Relaxed structures: F-43m GaSb(111)A on R-3m Ca2PI(0001)

4 cells of GaSb(111)A on 4 of Ca2PI(0001), with [01-1] along [1-210]; the film is strained by −0.7% and −0.7% in the plane and +0.5% along its normal. The learned potential PET-MAD placed the film on the substrate, for up to three pairs of terminations. DFT then relaxed up to 6 Å on each side of the interface, with the rest of the substrate held and the rest of the film rigid, and the same atoms of each slab alone.

The interface (24 Ca, 28 Ga, 12 I, 12 P and 28 Sb atoms), relaxed in r2SCAN+rVV10:
104
Lattice="-8.578 0 0 4.289 -7.4288 0 0 0 60.48" pbc="T T F"
I 2.019 -6.265 6.875
I -0.126 -2.55 6.875
Ca 2.006 -3.798 8.921
Ca -0.139 -0.083 8.921
Ca 0.105 -7.373 9.1
Ca -2.04 -3.659 9.1
P -4.289 -4.953 10.307
P -6.433 -1.239 10.307
P -0.006 -4.959 10.543
P -2.15 -1.245 10.543
Ca -2.199 -6.225 11.783
Ca -4.344 -2.511 11.783
Ca 2.193 -6.166 11.863
Ca 0.048 -2.452 11.863
I -2.144 -3.714 14.096
I 2.145 -3.714 14.096
I -4.289 0 14.096
I 0 0 14.096
Ca -4.289 -4.952 16.379
Ca 0 -4.952 16.379
Ca -6.434 -1.238 16.379
Ca -2.144 -1.238 16.379
P -2.145 -6.191 17.786
P 2.144 -6.191 17.786
P -4.289 -2.476 17.786
P 0 -2.476 17.786
Ca -2.144 -3.714 19.193
Ca 2.145 -3.714 19.193
Ca -4.289 0 19.193
Ca 0 0 19.193
I -4.289 -4.952 21.476
I 0 -4.952 21.476
I -6.434 -1.238 21.476
I -2.144 -1.238 21.476
Ca -2.147 -6.184 23.757
Ca 2.138 -6.179 23.753
Ca -4.298 -2.478 23.758
Ca -0.007 -2.477 23.751
P -0.012 0 25.127
P -6.441 -3.699 25.169
P -2.16 -3.7 25.159
P -4.287 -0.012 25.157
Ca -4.309 -4.967 26.581
Ca -0.006 -4.955 26.601
Ca -6.457 -1.217 26.587
Ca -2.127 -1.229 26.587
Sb -2.212 -6.157 28.643
I 2.118 -6.208 28.699
I -0.011 -2.486 28.716
Ga -4.237 -2.455 30.31
Ga -2.015 -6.119 31.173
Ga 2.111 -6.187 31.494
Ga 0.02 -2.584 31.509
Sb -6.209 -3.631 31.999
Sb -2.323 -3.622 32.033
Sb -4.297 -0.179 32.026
Sb -4.207 -7.42 32.059
Ga -4.233 -7.418 34.692
Ga 0.055 -7.428 34.663
Ga -6.369 -3.702 34.658
Ga -2.099 -3.701 34.664
Sb -4.237 -4.942 35.585
Sb 0.052 -4.942 35.585
Sb -6.381 -1.227 35.585
Sb -2.092 -1.227 35.585
Ga -4.236 -4.942 38.231
Ga 0.053 -4.942 38.231
Ga -6.38 -1.227 38.231
Ga -2.091 -1.227 38.231
Sb -2.092 -6.18 39.131
Sb 2.197 -6.18 39.131
Sb -4.237 -2.465 39.131
Sb 0.052 -2.465 39.131
Ga -2.091 -6.18 41.777
Ga 2.197 -6.18 41.777
Ga -4.236 -2.465 41.777
Ga 0.053 -2.465 41.777
Sb -4.237 -7.418 42.676
Sb 0.052 -7.418 42.676
Sb -6.381 -3.704 42.676
Sb -2.092 -3.704 42.676
Ga -4.236 -7.418 45.322
Ga 0.053 -7.418 45.322
Ga -6.38 -3.703 45.322
Ga -2.091 -3.703 45.322
Sb -4.237 -4.942 46.222
Sb 0.052 -4.942 46.222
Sb -6.381 -1.227 46.222
Sb -2.092 -1.227 46.222
Ga -4.242 -4.938 48.86
Ga 0.047 -4.931 48.879
Ga -6.396 -1.229 48.88
Ga -2.091 -1.228 48.881
Sb -2.094 -6.179 49.785
Sb 2.187 -6.18 49.787
Sb -4.243 -2.457 49.788
Sb 0.045 -2.463 49.762
Ga -2.601 -5.892 52.379
Ga 2.688 -5.891 52.382
Ga -4.249 -3.039 52.38
Ga 0.038 -2.464 52.402
Sb -6.462 -3.664 53.609
Sb -2.036 -3.66 53.614
Sb -8.536 -0.067 53.616

The strained slab of F-43m GaSb(111)A alone (28 Ga and 28 Sb atoms), relaxed in r2SCAN+rVV10:
56
Lattice="-8.578 0 0 4.289 -7.4288 0 0 0 38.4" pbc="T T F"
Sb -4.276 -7.411 6.914
Ga -2.481 -6.365 8.804
Ga 2.525 -6.384 8.812
Ga 0.005 -2.059 8.803
Ga -4.276 -2.457 9.475
Sb 0.014 -7.293 9.619
Sb -2.025 -3.757 9.615
Sb 2.058 -3.755 9.619
Sb -4.263 -7.419 10.427
Ga 0.031 -7.389 12.384
Ga -6.429 -3.721 12.384
Ga -2.083 -3.723 12.385
Ga -4.257 -7.42 12.917
Sb -4.255 -4.945 13.412
Sb 0.034 -4.945 13.412
Sb -6.4 -1.23 13.412
Sb -2.111 -1.23 13.412
Ga -4.255 -4.945 16.058
Ga 0.034 -4.945 16.058
Ga -6.399 -1.23 16.058
Ga -2.11 -1.23 16.058
Sb -2.111 -6.183 16.957
Sb 2.178 -6.183 16.957
Sb -4.255 -2.469 16.957
Sb 0.034 -2.469 16.957
Ga -2.11 -6.183 19.604
Ga 2.179 -6.183 19.604
Ga -4.255 -2.469 19.604
Ga 0.034 -2.469 19.604
Sb -4.255 -7.421 20.503
Sb 0.034 -7.421 20.503
Sb -6.4 -3.707 20.503
Sb -2.111 -3.707 20.503
Ga -4.255 -7.421 23.149
Ga 0.034 -7.421 23.149
Ga -6.399 -3.707 23.149
Ga -2.11 -3.707 23.149
Sb -4.255 -4.945 24.049
Sb 0.034 -4.945 24.049
Sb -6.4 -1.23 24.049
Sb -2.111 -1.23 24.049
Ga -4.261 -4.941 26.686
Ga 0.029 -4.934 26.706
Ga -6.414 -1.232 26.706
Ga -2.109 -1.231 26.707
Sb -2.112 -6.183 27.612
Sb 2.168 -6.183 27.614
Sb -4.262 -2.46 27.615
Sb 0.026 -2.466 27.589
Ga -2.62 -5.895 30.205
Ga 2.67 -5.894 30.208
Ga -4.268 -3.043 30.207
Ga 0.02 -2.467 30.229
Sb -2.055 -3.664 31.441
Sb 2.098 -3.667 31.436
Sb 0.024 -0.07 31.443

The interface (24 Ca, 28 Ga, 12 I, 12 P and 28 Sb atoms), relaxed in r2SCAN+rVV10:
104
Lattice="-8.578 0 0 4.289 -7.4288 0 0 0 61.44" pbc="T T F"
I 2.019 -6.265 6.94
I -0.126 -2.55 6.94
Ca 2.006 -3.798 8.987
Ca -0.139 -0.083 8.987
Ca 0.105 -7.373 9.166
Ca -2.04 -3.659 9.166
P -4.289 -4.953 10.372
P -6.433 -1.239 10.372
P -0.006 -4.959 10.608
P -2.15 -1.245 10.608
Ca -2.199 -6.225 11.849
Ca -4.344 -2.511 11.849
Ca 2.193 -6.166 11.929
Ca 0.048 -2.452 11.929
I -2.144 -3.714 14.162
I 2.145 -3.714 14.162
I -4.289 0 14.162
I 0 0 14.162
Ca -4.289 -4.952 16.445
Ca 0 -4.952 16.445
Ca -6.434 -1.238 16.445
Ca -2.144 -1.238 16.445
P -2.145 -6.191 17.852
P 2.144 -6.191 17.852
P -4.289 -2.476 17.852
P 0 -2.476 17.852
Ca -2.144 -3.714 19.259
Ca 2.145 -3.714 19.259
Ca -4.289 0 19.259
Ca 0 0 19.259
I -4.289 -4.952 21.542
I 0 -4.952 21.542
I -6.434 -1.238 21.542
I -2.144 -1.238 21.542
Ca -2.118 -6.162 23.819
Ca 2.109 -6.198 23.773
Ca -0.034 -2.487 23.774
Ca -4.264 -2.45 23.821
P -4.283 -7.415 25.104
P -6.428 -3.7 25.111
P -0.016 -7.425 25.279
P -2.16 -3.711 25.279
Ca -4.37 -4.993 26.53
Ca -6.518 -1.274 26.53
Ca -2.055 -1.172 26.642
Ca 0.087 -4.89 26.655
I 2.215 -6.131 28.654
I 0.063 -2.415 28.652
Ga 2.311 -5.835 31.765
Sb -3.755 -5.021 31.815
Ga -4.31 -2.467 31.809
Ga 0.252 -2.412 31.761
Sb -6.3 -0.782 31.816
Sb -0.157 -4.964 31.916
Sb -2.044 -1.076 32.006
Ga -4.072 -4.784 34.509
Ga -6.24 -1.055 34.512
Ga 0.176 -4.775 34.554
Ga -1.978 -1.062 34.664
Sb -6.234 -3.541 35.438
Sb -4.091 -7.252 35.474
Sb 0.16 -7.238 35.499
Sb -1.958 -3.549 35.501
Ga -4.122 -7.25 38.119
Ga 0.167 -7.25 38.119
Ga -6.267 -3.536 38.119
Ga -1.978 -3.536 38.119
Sb -1.978 -6.011 39.018
Sb 2.311 -6.011 39.018
Sb -4.123 -2.297 39.018
Sb 0.166 -2.297 39.018
Ga -1.978 -6.012 41.665
Ga 2.311 -6.012 41.665
Ga -4.122 -2.297 41.665
Ga 0.167 -2.297 41.665
Sb -4.123 -4.773 42.564
Sb 0.166 -4.773 42.564
Sb -6.267 -1.059 42.564
Sb -1.978 -1.059 42.564
Ga -4.122 -4.774 45.21
Ga 0.167 -4.774 45.21
Ga -6.267 -1.059 45.21
Ga -1.978 -1.059 45.21
Sb -4.123 -7.249 46.11
Sb 0.166 -7.249 46.11
Sb -6.267 -3.535 46.11
Sb -1.978 -3.535 46.11
Ga -4.122 -7.25 48.756
Ga 0.167 -7.25 48.756
Ga -6.267 -3.536 48.756
Ga -1.978 -3.536 48.756
Sb -1.977 -6.011 49.449
Sb 2.311 -6.011 49.716
Sb -4.122 -2.297 49.717
Sb 0.167 -2.297 49.716
Ga -1.97 -6.002 51.962
Ga 2.308 -6.157 52.44
Ga -3.987 -2.216 52.443
Ga 0.039 -2.207 52.44
Sb -4.072 -4.798 53.176
Sb 0.118 -4.787 53.18
Sb -6.262 -0.992 53.181
Sb -1.977 -1.05 53.629
Ga -1.979 -6.001 54.575

The strained slab of F-43m GaSb(111)A alone (28 Ga and 28 Sb atoms), relaxed in r2SCAN+rVV10:
56
Lattice="-8.578 0 0 4.289 -7.4288 0 0 0 35.84" pbc="T T F"
Ga 2.35 -5.792 6.566
Sb -3.731 -4.999 6.571
Sb -0.114 -4.918 6.581
Ga -4.294 -2.44 6.565
Ga 0.295 -2.369 6.568
Sb -6.28 -0.739 6.581
Sb -2.01 -1.04 6.668
Ga -4.09 -4.789 9.25
Ga 0.176 -4.775 9.261
Ga -6.258 -1.061 9.261
Ga -1.973 -1.059 9.357
Sb -4.101 -7.251 10.215
Sb 0.161 -7.243 10.214
Sb -6.245 -3.544 10.18
Sb -1.963 -3.549 10.215
Ga -4.118 -7.251 12.848
Ga 0.171 -7.251 12.848
Ga -6.262 -3.536 12.848
Ga -1.973 -3.536 12.848
Sb -1.974 -6.012 13.747
Sb 2.315 -6.012 13.747
Sb -4.118 -2.298 13.747
Sb 0.171 -2.298 13.747
Ga -1.973 -6.013 16.393
Ga 2.316 -6.013 16.393
Ga -4.118 -2.298 16.393
Ga 0.171 -2.298 16.393
Sb -4.118 -4.774 17.293
Sb 0.171 -4.774 17.293
Sb -6.263 -1.06 17.293
Sb -1.974 -1.06 17.293
Ga -4.118 -4.774 19.939
Ga 0.171 -4.774 19.939
Ga -6.262 -1.06 19.939
Ga -1.973 -1.06 19.939
Sb -4.118 -7.25 20.838
Sb 0.171 -7.25 20.838
Sb -6.263 -3.536 20.838
Sb -1.974 -3.536 20.838
Ga -4.118 -7.251 23.485
Ga 0.171 -7.251 23.485
Ga -6.262 -3.536 23.485
Ga -1.973 -3.536 23.485
Sb -1.973 -6.011 24.178
Sb 2.315 -6.011 24.445
Sb -4.118 -2.298 24.445
Sb 0.172 -2.298 24.445
Ga -1.965 -6.003 26.69
Ga 2.312 -6.157 27.169
Ga -3.983 -2.217 27.172
Ga 0.043 -2.208 27.168
Sb -4.067 -4.799 27.905
Sb 0.123 -4.788 27.909
Sb -6.257 -0.993 27.91
Sb -1.972 -1.051 28.358
Ga -1.974 -6.002 29.303
